Relaxed structures from a DFT study of interstitial H near the interface of HfO2/SiO2 on Si0.75Ge0.25(001) strained to Si

They can include metastable forms and reference structures, such as a clean host or a free molecule. Learned potentials proposed many of the starting structures, and made any amorphous part.

A periodic cell (Ge22H5Hf33O130Si100, net moment 1 μB), relaxed in r2SCAN:
290
Lattice="10.8885 0 0 0 10.8885 0 1.0626 -0.3853 38.1647" pbc="T T T"
O 2.849 2.746 0.078
O 8.32 8.134 0.121
Si 4.045 3.854 0.22
Si 9.481 9.273 0.196
Si 1.604 1.725 0.33
Si 2.052 7.117 0.285
Si 4.117 9.447 0.318
Si 7.201 6.992 0.397
Si 7.458 1.758 0.499
Si 9.078 3.508 0.481
Si 0.26 8.147 1.484
Si 8.511 0.034 1.639
Ge 2.839 0.073 1.58
Si 5.661 2.769 1.614
Si 3.073 5.516 1.621
Ge 5.601 8.185 1.648
Ge 0.048 2.744 1.735
Ge 8.319 5.387 1.695
Si 9.823 6.786 2.94
Si 4.294 1.389 2.965
Ge 1.546 4.211 2.967
Si 1.527 9.518 2.975
Ge 7.03 9.607 2.987
Si 6.932 4.085 3.111
Si 4.34 6.799 3.108
Si 9.765 1.286 3.166
Ge 8.416 8.148 4.345
Si 5.62 0.043 4.38
Si 8.352 2.711 4.416
Ge 2.921 2.75 4.357
Si 0.205 5.504 4.421
Si 2.917 8.193 4.369
Si 5.662 5.467 4.502
Si 0.261 10.839 4.466
Si 1.569 6.847 5.75
Si 1.587 1.368 5.799
Si 6.984 1.371 5.753
Si 4.262 4.109 5.779
Si 9.738 4.094 5.77
Si 7.048 6.824 5.818
Si 4.289 9.546 5.767
Si 9.748 9.514 5.772
Ge 8.362 0 7.132
Ge 5.612 2.717 7.139
Si 2.968 0.042 7.16
Si 0.21 2.732 7.155
Ge 2.912 5.482 7.159
Si 8.414 5.468 7.166
Ge 11.075 8.143 7.168
Si 5.663 8.191 7.16
Si 9.739 1.369 8.523
Si 1.547 4.103 8.543
Ge 7.001 4.118 8.536
Si 4.321 6.82 8.543
Ge 1.573 9.566 8.538
Si 4.295 1.369 8.582
Si 9.727 6.795 8.596
Si 7.013 9.533 8.557
Si 5.693 0.025 9.929
Si 11.04 0 9.907
Ge 8.359 2.697 9.945
Si 2.951 2.791 9.897
Si 11.099 5.444 9.946
Si 5.635 5.467 9.942
Si 8.364 8.181 9.94
Ge 2.966 8.175 9.953
Si 1.556 1.393 11.131
Si 9.704 4.109 11.282
Si 1.564 6.803 11.324
Si 6.988 6.827 11.287
Si 9.698 9.541 11.35
Si 4.376 9.56 11.286
Si 7.003 1.34 11.394
Si 4.312 4.111 11.354
Ge 2.96 0.104 12.508
Ge 11.058 2.655 12.545
Si 2.978 5.529 12.702
Ge 8.336 5.471 12.692
Ge 5.684 8.187 12.748
Si 11.098 8.176 12.679
Si 8.338 -0.028 12.797
Si 5.662 2.727 12.76
Ge 1.564 4.068 13.885
Si 1.647 9.591 13.875
Si 4.289 1.327 14.077
Si 9.769 1.314 14.066
Si 9.746 6.844 14.078
Si 6.986 4.097 14.16
Si 4.238 6.905 14.186
Ge 7.035 9.519 14.35
Si 2.641 2.497 15.232
Si 10.92 5.207 15.234
Si 0.546 0.17 15.3
Si 8.712 2.963 15.322
Si 5.84 5.752 15.448
Si 3.258 8.763 15.354
Si 5.054 10.412 15.402
Si 8.254 7.827 15.626
O 1.57 1.369 15.744
O 9.818 4.096 15.801
O 7.064 6.744 15.888
H 0.8 5.816 16.34
O 3.069 3.298 16.578
O 8.175 2.188 16.659
O 11.186 10.237 16.706
H 5.292 -0.045 16.81
O 2.471 8.64 16.824
O 5.116 5.402 16.869
O 8.9 8.067 17.123
Si 1.273 9.354 17.679
O 6.475 3.542 18.049
Si 2.596 3.372 18.123
Si 7.86 2.708 18.159
O 1.07 3.965 18.233
O 10.033 5.899 18.16
Si 5.315 4.646 18.275
Si 9.787 7.489 18.362
O 11.219 8.241 18.381
O 2.687 1.893 18.744
O 9.228 3.457 18.653
O 3.828 4.213 18.794
Si 10.505 4.479 18.807
O 1.96 10.257 18.834
O 7.454 1.489 19.115
O 5.95 5.571 19.445
Si 2.065 0.748 19.681
O 9.004 7.73 19.791
O 0.563 1.269 20.044
O 6.667 10.063 20.136
Si 7.531 0.539 20.406
O 10.73 4.725 20.379
O 9.126 0.248 20.599
O 2.926 0.56 21.031
Si 6.388 5.181 20.959
Si 10.39 1.024 21.212
O 7.833 4.523 21.231
Si 9.197 7.983 21.385
Hf 6 8.791 21.466
O 5.285 4.148 21.588
O 6.385 6.652 21.665
O 10.367 8.946 21.744
O 7.071 1.209 21.795
O 3.252 5.747 21.818
Hf 9.717 4.455 21.985
O 4.149 8.22 22.039
O 10.031 2.409 22.056
O 9.323 6.572 22.237
O 7.856 8.564 22.212
O 2.852 3.131 22.318
Si 3.889 4.354 22.344
O 1.55 7.686 22.306
O 11.046 0.272 22.492
Si 3.013 7.174 22.525
O 5.393 10.268 22.728
Hf 3.146 1.023 22.941
O 11.293 4.806 23.301
Hf 0.694 9.224 23.281
O 2.585 9.944 23.444
Hf 7.581 6.627 23.489
Hf 6.578 0.842 23.684
O 4.902 1.948 23.733
O 1.591 1.804 23.889
O 3.841 4.588 24.003
O 6.47 4.998 23.973
Hf 10.435 1.53 24.113
O 8.86 4.854 24.106
O 8.408 1.971 24.158
O 3.346 7.195 24.201
O 5.88 7.605 24.196
Hf 1.846 3.818 24.328
Hf 4.439 9.183 24.278
O 11.463 7.817 24.815
Hf 10.43 6.021 24.889
O 8.731 7.442 24.942
O 10.636 10.591 24.887
O 6.221 10.139 25.041
Hf 5.038 5.912 25.138
O 3.715 0.327 25.207
Hf 7.503 3.596 25.165
O 10.999 3.065 25.412
O 1.38 5.469 25.622
O 6.58 1.662 25.695
Hf 4.54 2.189 25.87
O 2.716 3.001 26.054
O 5.588 4.001 26.083
Hf 2.156 7.306 26.165
O 3.715 8.762 26.181
O 6.701 6.261 26.476
O 3.76 6.012 26.663
O 8.604 9.758 26.674
O 9.791 5.984 26.764
Hf 6.821 -0.253 26.904
Hf 8.3 7.575 26.936
Hf 10.522 10.411 26.942
O 1.454 0.766 27.001
O 1.279 9.108 27.02
O 7.996 3.745 27.058
Hf 3.019 10.465 27.053
O 9.922 1.443 27.183
Hf 0.938 2.705 27.311
O 4.689 0.882 27.501
O 6.494 8.806 27.7
Hf 6.51 4.904 28.044
O 1.945 6.893 28.225
O 9.972 7.931 28.176
O 7.264 1.124 28.338
O 10.386 3.903 28.359
Hf 8.875 2.482 28.53
O 2.238 3.777 28.475
O 4.904 3.662 28.606
Hf 3.379 5.457 28.649
O 8.022 6.159 28.704
Hf 9.954 5.843 28.907
O 5.224 6.379 28.999
O 2.765 9.715 29.015
O 10.616 10.322 29.024
Hf 0.831 8.5 29.13
Hf 5.596 1.871 29.354
O 0.914 1.858 29.5
Hf 5.77 8.318 29.529
O 7.298 3.457 29.555
O 5.412 10.481 29.805
O 3.724 1.503 30.042
O 11.067 6.923 30.268
O 9.27 1.863 30.425
Hf 2.345 2.958 30.359
O 2.896 5.098 30.534
O 7.385 8.195 30.511
Hf 10.893 0.476 30.737
Hf 3.606 10.361 30.66
O 9.538 4.644 30.912
O 4.402 8.462 31.018
O 0.912 9.351 31.037
O 5.848 2.488 31.39
Hf 7.925 3.229 31.545
O 1.94 0.853 31.745
O 1.051 3.672 31.827
Si 10.572 4.487 32.137
Si 7.713 8.395 32.081
O 3.501 3.372 32.222
O 7.064 4.913 32.213
Hf 11.166 7.855 32.293
O 9.878 0.081 32.433
O 2.397 7.198 32.393
O 9.173 7.836 32.351
O 7.459 9.942 32.45
Hf 2.512 5.173 32.616
Si 4.828 2.587 32.665
O 7.806 1.695 32.783
O 11.234 5.803 32.788
O 3.207 9.829 32.823
O 6.502 7.578 32.896
O 4.254 1.105 33.032
Si 8.402 0.233 33.073
Si 2.741 0.463 33.132
O 4.727 5.934 33.092
Hf 4.066 7.945 33.074
O 9.752 3.583 33.247
Si 6.378 5.924 33.235
O 5.43 3.3 34.004
O 11.204 8.701 34.086
O 1.912 0.76 34.448
O 2.454 5.213 34.579
O 7.207 5.815 34.637
O 8.243 0.038 34.694
Si 9.957 3.398 34.909
O 3.424 7.655 34.933
O 11.467 2.82 35.259
O 8.745 2.478 35.417
O 9.281 7.43 35.39
O 3.464 2.523 35.477
Si 5.093 2.769 35.526
O 9.634 4.869 35.489
Si 10.768 8.121 35.52
Si 1.94 1.915 35.598
Si 8.491 6.035 35.621
Si 2.475 6.487 35.575
Si 7.773 1.203 35.711
O 6.16 1.527 35.658
O 11.852 6.98 35.9
O 5.436 3.764 36.776
O 10.806 9.205 36.762
O 1.891 1.173 37.039
O 2.973 5.956 37.026
O 7.837 6.001 37.108
O 8.086 0.728 37.215
H 1.99 4.137 37.273
H 5.845 9.648 37.29
H 1.347 3.803 37.454
O 4.052 7.988 37.993

A periodic cell (Ge22H5Hf33O130Si100, charge +1), relaxed in r2SCAN:
290
Lattice="10.8885 0 0 0 10.8885 0 1.0626 -0.3853 38.1647" pbc="T T T"
O 2.791 2.805 0.109
O 8.311 8.155 0.125
Si 4.026 3.875 0.211
Si 9.49 9.278 0.179
Si 1.578 1.749 0.331
Si 2.043 7.1 0.265
Si 4.077 9.461 0.284
Si 7.157 7.048 0.371
Si 7.397 1.7 0.507
Si 8.979 3.507 0.741
Si 0.264 8.146 1.474
Si 8.528 0.029 1.648
Ge 2.816 0.084 1.57
Si 5.622 2.747 1.597
Si 3.087 5.536 1.622
Ge 5.576 8.23 1.637
Ge 8.288 5.496 1.721
Ge 0.055 2.772 1.79
Si 4.286 1.366 2.971
Ge 1.584 4.233 2.988
Si 9.848 6.81 2.964
Si 1.544 9.499 2.968
Ge 7.039 9.607 2.987
Si 6.967 4.025 3.08
Si 4.368 6.801 3.1
Si 9.78 1.261 3.191
Si 5.631 0.035 4.386
Ge 2.937 2.743 4.365
Si 8.376 2.686 4.439
Si 0.218 5.504 4.436
Si 2.943 8.183 4.37
Ge 8.426 8.158 4.36
Si 5.703 5.46 4.48
Si 0.292 10.818 4.472
Si 1.602 1.364 5.805
Si 6.988 1.362 5.765
Si 4.297 4.106 5.765
Si 9.752 4.091 5.779
Si 7.069 6.814 5.817
Si 1.587 6.851 5.755
Si 4.302 9.539 5.771
Si 9.762 9.515 5.786
Ge 8.376 0 7.144
Si 2.983 0.039 7.165
Si 0.225 2.725 7.161
Ge 5.624 2.715 7.151
Ge 2.939 5.484 7.153
Si 8.431 5.463 7.175
Ge 11.087 8.141 7.178
Si 5.674 8.181 7.162
Si 9.756 1.365 8.532
Si 1.574 4.095 8.537
Ge 7.017 4.114 8.542
Si 4.339 6.814 8.549
Ge 1.59 9.562 8.543
Si 4.31 1.361 8.588
Si 9.745 6.788 8.603
Si 7.031 9.52 8.558
Si 5.709 0.016 9.93
Si 11.056 -0.006 9.916
Si 2.967 2.783 9.903
Si 11.122 5.436 9.944
Si 8.381 8.173 9.946
Ge 8.375 2.692 9.954
Si 5.652 5.46 9.951
Ge 2.98 8.17 9.959
Si 1.571 1.388 11.135
Si 9.724 4.105 11.284
Si 1.581 6.795 11.326
Si 7.005 6.821 11.293
Si 4.394 9.553 11.289
Si 7.018 1.33 11.396
Si 4.328 4.103 11.36
Si 9.714 9.533 11.355
Ge 2.977 0.098 12.513
Ge 11.071 2.647 12.551
Si 2.994 5.522 12.706
Ge 8.354 5.465 12.699
Si 11.114 8.167 12.683
Si 8.351 -0.037 12.801
Si 5.678 2.719 12.765
Ge 5.699 8.18 12.755
Ge 1.577 4.063 13.886
Si 1.663 9.583 13.874
Si 4.304 1.321 14.082
Si 9.782 1.305 14.068
Si 9.761 6.839 14.083
Si 7.001 4.09 14.163
Si 4.25 6.9 14.189
Ge 7.048 9.513 14.356
Si 2.652 2.493 15.236
Si 10.935 5.201 15.242
Si 0.558 0.159 15.303
Si 8.725 2.953 15.328
Si 3.269 8.757 15.36
Si 5.068 10.407 15.409
Si 5.851 5.744 15.454
Si 8.268 7.821 15.634
O 1.582 1.36 15.734
O 9.833 4.087 15.795
O 7.078 6.736 15.878
H 0.82 5.81 16.343
O 3.074 3.297 16.577
O 8.187 2.175 16.658
O 11.198 10.224 16.7
H 5.311 -0.048 16.815
O 2.48 8.629 16.822
O 5.122 5.399 16.868
O 8.911 8.062 17.124
Si 1.282 9.344 17.684
O 6.483 3.537 18.026
Si 2.601 3.366 18.126
O 10.041 5.89 18.149
Si 7.866 2.701 18.159
O 1.076 3.96 18.228
Si 5.324 4.637 18.275
Si 9.796 7.478 18.367
O 11.228 8.23 18.379
O 9.234 3.451 18.645
O 2.693 1.884 18.735
O 3.837 4.206 18.79
Si 10.51 4.472 18.808
O 1.971 10.251 18.829
O 7.45 1.486 19.113
O 5.963 5.56 19.441
Si 2.073 0.742 19.68
O 9.01 7.717 19.79
O 0.571 1.262 20.038
O 6.672 10.055 20.13
Si 7.536 0.53 20.403
O 10.734 4.722 20.377
O 9.133 0.244 20.584
O 2.935 0.553 21.027
Si 6.394 5.172 20.959
Si 10.395 1.017 21.205
O 7.838 4.514 21.228
Si 9.201 7.975 21.385
Hf 6.003 8.785 21.462
O 5.289 4.139 21.584
O 6.389 6.644 21.662
O 10.372 8.94 21.735
O 7.08 1.198 21.793
O 3.257 5.738 21.815
O 10.035 2.401 22.049
Hf 9.721 4.448 21.985
O 4.154 8.212 22.039
O 9.327 6.565 22.237
O 7.86 8.557 22.209
O 2.855 3.123 22.315
Si 3.894 4.345 22.342
O 1.554 7.679 22.3
O 11.05 0.265 22.485
Si 3.017 7.165 22.522
O 5.397 10.261 22.724
Hf 3.15 1.017 22.939
O 11.296 4.799 23.298
Hf 0.698 9.216 23.274
O 2.589 9.937 23.44
Hf 7.583 6.619 23.487
Hf 6.582 0.834 23.681
O 4.905 1.941 23.73
O 1.594 1.798 23.886
O 3.845 4.578 24.001
O 6.473 4.99 23.974
Hf 10.438 1.524 24.105
O 8.863 4.846 24.102
O 8.412 1.966 24.155
O 3.348 7.186 24.198
O 5.883 7.596 24.195
Hf 1.849 3.812 24.323
Hf 4.442 9.174 24.273
O 11.465 7.81 24.809
Hf 10.433 6.014 24.883
O 8.733 7.434 24.94
O 10.639 10.586 24.882
O 6.222 10.131 25.038
Hf 5.04 5.905 25.136
O 3.717 0.322 25.205
Hf 7.507 3.588 25.163
O 11 3.058 25.408
O 1.381 5.462 25.619
O 6.582 1.654 25.694
Hf 4.543 2.185 25.865
O 2.717 2.995 26.052
O 5.59 3.994 26.087
Hf 2.158 7.3 26.158
O 3.716 8.756 26.177
O 6.701 6.255 26.478
O 3.761 6.005 26.662
O 8.607 9.749 26.67
O 9.791 5.974 26.761
Hf 6.826 -0.262 26.898
Hf 8.3 7.567 26.931
Hf 10.525 10.404 26.932
O 1.455 0.76 27.003
O 1.28 9.102 27.015
Hf 3.022 10.46 27.045
O 7.996 3.737 27.059
O 9.924 1.435 27.18
Hf 0.938 2.7 27.302
O 4.686 0.881 27.502
O 6.496 8.801 27.702
Hf 6.508 4.898 28.042
O 1.938 6.881 28.22
O 9.975 7.921 28.172
O 7.262 1.113 28.338
O 10.386 3.893 28.361
Hf 8.873 2.473 28.521
O 2.237 3.77 28.474
O 4.901 3.656 28.613
Hf 3.378 5.451 28.641
O 8.026 6.146 28.706
Hf 9.957 5.837 28.895
O 5.221 6.375 29.001
O 2.771 9.698 29.007
O 10.618 10.313 29.021
Hf 0.835 8.492 29.12
Hf 5.592 1.857 29.346
O 0.915 1.851 29.506
Hf 5.767 8.314 29.528
O 7.293 3.445 29.553
O 5.401 10.47 29.805
O 3.722 1.492 30.05
O 11.064 6.921 30.271
O 9.265 1.851 30.423
Hf 2.349 2.952 30.353
O 2.89 5.098 30.532
O 7.384 8.192 30.51
Hf 10.893 0.47 30.726
Hf 3.594 10.347 30.658
O 9.539 4.626 30.926
O 4.405 8.457 31.033
O 0.932 9.345 31.031
O 5.856 2.462 31.395
Hf 7.925 3.219 31.53
O 1.942 0.844 31.752
O 1.06 3.665 31.833
Si 10.581 4.48 32.141
Si 7.714 8.398 32.076
O 3.514 3.371 32.216
O 7.066 4.903 32.212
Hf 11.168 7.849 32.273
O 9.887 0.071 32.432
O 2.399 7.196 32.403
O 9.176 7.844 32.358
O 7.458 9.947 32.448
Hf 2.52 5.17 32.602
Si 4.832 2.578 32.662
O 7.827 1.704 32.804
O 11.238 5.801 32.788
O 3.208 9.825 32.847
O 6.509 7.577 32.898
Si 8.412 0.231 33.063
Si 2.738 0.46 33.137
O 4.249 1.108 33.062
O 4.732 5.93 33.09
Hf 4.067 7.943 33.079
Si 6.381 5.923 33.222
O 9.779 3.582 33.272
O 5.435 3.293 34.005
O 11.224 8.69 34.082
O 1.902 0.775 34.453
O 2.453 5.182 34.576
O 7.214 5.811 34.63
O 8.258 0.031 34.691
Si 9.972 3.405 34.916
O 3.44 7.619 34.952
O 11.485 2.857 35.319
O 9.296 7.426 35.4
O 3.478 2.509 35.509
O 8.786 2.467 35.459
Si 5.106 2.765 35.521
O 9.628 4.863 35.527
Si 10.79 8.11 35.507
Si 1.947 1.926 35.595
Si 8.489 6.039 35.612
Si 2.485 6.449 35.572
Si 7.796 1.197 35.699
O 6.186 1.534 35.678
O 11.866 6.968 35.911
O 5.439 3.76 36.78
O 10.825 9.199 36.755
O 2.959 5.895 37.036
O 1.859 1.212 37.056
O 7.821 6.02 37.101
O 8.118 0.697 37.205
H 11.357 4.824 37.245
H 5.811 9.656 37.259
H 11.91 4.487 37.614
O 4.036 7.976 37.972

A periodic cell (Ge22H5Hf33O130Si100, charge -1), relaxed in r2SCAN:
290
Lattice="10.8885 0 0 0 10.8885 0 1.0626 -0.3853 38.1647" pbc="T T T"
O 2.87 2.71 0.064
O 8.317 8.127 0.12
Si 9.142 3.605 0.168
Si 4.049 3.834 0.232
Si 9.466 9.279 0.214
Si 1.583 1.736 0.335
Si 2.037 7.12 0.307
Si 4.109 9.446 0.337
Si 7.224 6.959 0.418
Si 7.543 1.86 0.492
Si 0.242 8.144 1.502
Ge 2.821 0.077 1.589
Si 8.498 0.062 1.627
Si 5.683 2.766 1.613
Si 3.057 5.5 1.623
Ge 5.605 8.171 1.643
Ge 10.852 2.79 1.651
Ge 8.339 5.304 1.659
Ge 1.507 4.183 2.937
Si 9.787 6.758 2.923
Si 4.292 1.397 2.956
Si 1.515 9.518 2.983
Ge 7.027 9.615 2.971
Si 9.778 1.307 3.134
Si 6.922 4.104 3.11
Si 4.329 6.794 3.104
Ge 2.902 2.749 4.341
Ge 8.402 8.143 4.329
Si 5.612 0.043 4.37
Si 8.345 2.712 4.393
Si 0.193 5.497 4.405
Si 2.907 8.188 4.367
Si 0.243 -0.04 4.458
Si 5.645 5.463 4.505
Si 6.98 1.372 5.737
Si 1.554 6.839 5.74
Si 1.576 1.368 5.793
Si 4.239 4.108 5.772
Si 9.725 4.091 5.758
Si 7.033 6.826 5.812
Si 4.281 9.546 5.76
Si 9.734 9.512 5.758
Ge 8.35 -0.001 7.123
Ge 5.601 2.715 7.124
Si 11.085 2.731 7.148
Si 2.958 0.042 7.153
Ge 2.894 5.478 7.156
Si 8.403 5.467 7.156
Ge 11.061 8.14 7.155
Si 5.652 8.192 7.157
Si 9.727 1.367 8.515
Si 1.531 4.101 8.541
Ge 6.988 4.116 8.525
Si 4.307 6.818 8.536
Ge 1.561 9.562 8.528
Si 4.288 1.368 8.574
Si 9.716 6.793 8.588
Si 7.002 9.535 8.553
Si 5.683 0.026 9.927
Si 11.03 -0.002 9.9
Ge 8.347 2.696 9.939
Si 2.94 2.789 9.892
Si 11.085 5.443 9.944
Si 5.624 5.465 9.934
Ge 2.954 8.173 9.947
Si 8.354 8.18 9.934
Si 1.546 1.391 11.126
Si 4.302 4.11 11.35
Si 9.691 4.107 11.279
Si 1.554 6.803 11.321
Si 6.977 6.825 11.28
Si 9.689 9.54 11.345
Si 4.364 9.559 11.283
Si 6.994 1.34 11.392
Ge 2.949 0.102 12.506
Ge 11.049 2.654 12.541
Si 2.969 5.529 12.7
Ge 8.324 5.47 12.689
Ge 5.673 8.185 12.744
Si 11.088 8.177 12.678
Si 8.33 -0.028 12.794
Si 5.652 2.727 12.758
Ge 1.556 4.066 13.885
Si 1.637 9.591 13.877
Si 4.279 1.326 14.075
Si 9.762 1.314 14.066
Si 9.736 6.843 14.076
Si 6.976 4.096 14.16
Si 4.23 6.903 14.186
Ge 7.028 9.517 14.347
Si 2.634 2.496 15.232
Si 10.91 5.205 15.231
Si 0.539 0.172 15.302
Si 8.704 2.964 15.321
Si 5.835 5.752 15.449
Si 3.252 8.763 15.353
Si 5.047 10.411 15.399
Si 8.246 7.827 15.626
O 1.563 1.371 15.753
O 9.808 4.097 15.808
O 7.057 6.744 15.898
H 0.786 5.815 16.34
O 3.067 3.293 16.584
O 8.17 2.191 16.665
O 11.182 10.244 16.715
H 5.281 -0.047 16.809
O 2.469 8.645 16.83
O 5.116 5.399 16.875
O 8.895 8.065 17.127
Si 1.27 9.359 17.682
Si 2.596 3.371 18.126
O 6.476 3.543 18.068
Si 7.862 2.709 18.164
O 1.071 3.966 18.241
O 10.032 5.901 18.174
Si 5.315 4.648 18.281
Si 9.784 7.492 18.364
O 11.216 8.245 18.386
O 9.23 3.457 18.662
O 2.686 1.895 18.756
O 3.828 4.212 18.8
Si 10.505 4.48 18.814
O 1.956 10.258 18.845
O 7.459 1.489 19.123
O 5.947 5.575 19.454
Si 2.065 0.748 19.691
O 9.004 7.737 19.797
O 0.564 1.27 20.058
O 6.668 10.066 20.148
Si 7.533 0.542 20.416
O 10.733 4.722 20.387
O 9.127 0.25 20.614
O 2.925 0.56 21.042
Si 6.393 5.184 20.965
Si 10.391 1.027 21.226
O 7.837 4.525 21.235
Si 9.201 7.987 21.39
Hf 6.003 8.794 21.479
O 5.289 4.153 21.597
O 6.393 6.656 21.671
O 7.071 1.213 21.804
O 3.255 5.75 21.825
O 10.374 8.946 21.752
Hf 9.722 4.458 21.995
O 4.151 8.222 22.036
O 10.034 2.412 22.068
O 9.325 6.574 22.24
O 7.863 8.569 22.221
O 2.859 3.133 22.328
O 1.553 7.687 22.316
Si 3.894 4.358 22.354
O 11.045 0.273 22.505
Si 3.018 7.178 22.532
O 5.393 10.273 22.739
Hf 3.153 1.024 22.953
O 11.298 4.807 23.309
Hf 0.696 9.225 23.292
Hf 7.589 6.633 23.499
O 2.588 9.944 23.452
Hf 6.583 0.845 23.696
O 4.908 1.953 23.744
O 1.595 1.805 23.895
O 3.845 4.595 24.01
O 6.477 5.004 23.975
Hf 10.44 1.53 24.13
O 8.866 4.859 24.113
O 8.414 1.973 24.166
O 3.355 7.202 24.207
O 5.886 7.612 24.199
Hf 1.851 3.819 24.339
Hf 4.443 9.19 24.292
O 11.469 7.818 24.825
Hf 10.436 6.023 24.902
O 8.74 7.446 24.95
O 10.64 10.59 24.897
Hf 5.047 5.916 25.145
O 6.228 10.143 25.051
O 3.722 0.327 25.212
Hf 7.507 3.6 25.174
O 11.007 3.067 25.422
O 1.389 5.472 25.63
O 6.587 1.665 25.704
Hf 4.548 2.189 25.885
O 2.724 3.001 26.06
O 5.593 4.002 26.082
Hf 2.165 7.307 26.178
O 3.723 8.765 26.193
O 6.711 6.26 26.478
O 3.768 6.014 26.668
O 8.608 9.763 26.685
O 9.799 5.987 26.774
Hf 6.822 -0.25 26.919
Hf 8.308 7.578 26.948
O 1.461 0.766 27
O 1.286 9.109 27.03
Hf 10.526 10.412 26.958
O 8.004 3.749 27.062
Hf 3.022 10.465 27.069
O 9.929 1.445 27.189
Hf 0.946 2.705 27.329
O 4.701 0.874 27.505
O 6.498 8.805 27.705
Hf 6.522 4.906 28.053
O 1.963 6.9 28.235
O 9.978 7.937 28.184
O 7.275 1.13 28.345
O 10.396 3.907 28.361
Hf 8.886 2.486 28.546
O 2.25 3.781 28.479
O 4.918 3.66 28.601
Hf 3.39 5.459 28.662
O 8.027 6.17 28.708
Hf 9.959 5.841 28.927
O 5.237 6.377 29.003
O 2.768 9.729 29.028
O 10.624 10.326 29.032
Hf 0.837 8.501 29.146
Hf 5.612 1.879 29.37
O 0.925 1.859 29.494
Hf 5.779 8.318 29.54
O 7.313 3.465 29.563
O 5.431 10.486 29.811
O 3.736 1.509 30.036
O 11.08 6.918 30.268
O 9.288 1.869 30.43
Hf 2.353 2.959 30.368
O 2.914 5.093 30.54
O 7.396 8.201 30.514
Hf 3.627 10.37 30.672
Hf 10.903 0.477 30.752
O 9.547 4.657 30.9
O 4.404 8.462 31.013
O 0.899 9.347 31.048
O 5.85 2.507 31.389
Hf 7.94 3.233 31.573
O 1.948 0.853 31.739
O 1.052 3.674 31.817
Si 10.571 4.485 32.136
Si 7.717 8.383 32.09
O 3.498 3.364 32.232
O 7.067 4.915 32.223
O 9.173 7.81 32.349
Hf 11.167 7.853 32.317
O 9.879 0.081 32.433
O 2.396 7.195 32.393
O 7.47 9.927 32.469
Hf 2.512 5.169 32.634
Si 4.833 2.587 32.671
O 7.791 1.672 32.76
O 11.239 5.798 32.788
O 3.208 9.824 32.812
O 6.492 7.572 32.886
O 4.266 1.089 32.997
Si 8.406 0.226 33.089
Si 2.747 0.46 33.133
O 4.72 5.929 33.09
Hf 4.062 7.941 33.086
O 9.738 3.571 33.219
Si 6.371 5.921 33.245
O 5.441 3.293 34.004
O 11.184 8.718 34.089
O 1.923 0.745 34.446
O 2.458 5.222 34.586
O 8.253 0.044 34.706
O 7.18 5.836 34.651
Si 9.957 3.403 34.917
O 3.412 7.658 34.931
O 11.482 2.81 35.169
O 3.474 2.506 35.439
O 8.708 2.5 35.354
O 9.631 4.907 35.395
O 9.256 7.456 35.385
Si 5.098 2.757 35.533
Si 10.746 8.136 35.531
O 6.159 1.511 35.648
Si 1.942 1.916 35.594
Si 8.484 6.048 35.62
Si 2.458 6.494 35.589
Si 7.779 1.214 35.727
O 11.829 6.984 35.87
O 5.432 3.755 36.778
O 10.801 9.207 36.773
O 1.908 1.153 37.019
O 2.941 5.978 37.038
H 2.218 3.918 37.119
O 7.858 5.987 37.111
O 8.104 0.776 37.228
H 1.506 3.759 37.292
H 5.828 9.648 37.303
O 4.043 7.985 38.01
